Relaxed crystal structures

Pd13As2 (P-1), relaxed in r2SCAN:
{"group": "P-1", "cell": {"a": 5.048, "b": 6.536, "c": 7.536, "alpha": 68.84, "beta": 80.2, "gamma": 81.49}, "sites": [["Pd", "1a", 0, 0, 0], ["Pd", "2i", 0.0461, 0.4299, 0.7046], ["Pd", "2i", 0.2335, 0.18, 0.2106], ["Pd", "2i", 0.2498, 0.5958, 0.9454], ["Pd", "2i", 0.2575, 0.0008, 0.6411], ["Pd", "2i", 0.4512, 0.3819, 0.395], ["Pd", "2i", 0.4879, 0.7987, 0.1398], ["As", "2i", 0.18, 0.7869, 0.4247]]}

NiPd2Au (P4/mmm), relaxed in PBEsol:
{"group": "P4/mmm", "cell": {"a": 3.825, "c": 3.888}, "sites": [["Ni", "1a", 0, 0, 0], ["Au", "1c", 0.5, 0.5, 0], ["Pd", "2e", 0, 0.5, 0.5]]}

BaNi2Pd3 (P6/mmm), relaxed in r2SCAN:
{"group": "P6/mmm", "cell": {"a": 5.524, "c": 4.032}, "sites": [["Ba", "1a", 0, 0, 0], ["Ni", "2c", "1/3", "2/3", 0], ["Pd", "3g", 0.5, 0, 0.5]]}

CaNiPd4 (P-6m2), relaxed in r2SCAN:
{"group": "P-6m2", "cell": {"a": 5.301, "c": 4.265}, "sites": [["Ca", "1a", 0, 0, 0], ["Ni", "1c", "1/3", "2/3", 0], ["Pd", "1e", "2/3", "1/3", 0], ["Pd", "3k", 0.4971, 0.5029, 0.5]]}

NiPd (P4/nmm), relaxed in r2SCAN:
{"group": "P4/nmm", "origin": 2, "cell": {"a": 2.694, "c": 7.076}, "sites": [["Ni", "2c", 0.25, 0.25, 0.1028], ["Pd", "2c", 0.25, 0.25, 0.6464]]}

NiPd (P4/mmm), relaxed in r2SCAN:
{"group": "P4/mmm", "cell": {"a": 2.672, "c": 10.783}, "sites": [["Ni", "1a", 0, 0, 0], ["Ni", "2h", 0.5, 0.5, 0.142], ["Pd", "2g", 0, 0, 0.3077], ["Pd", "1d", 0.5, 0.5, 0.5]]}
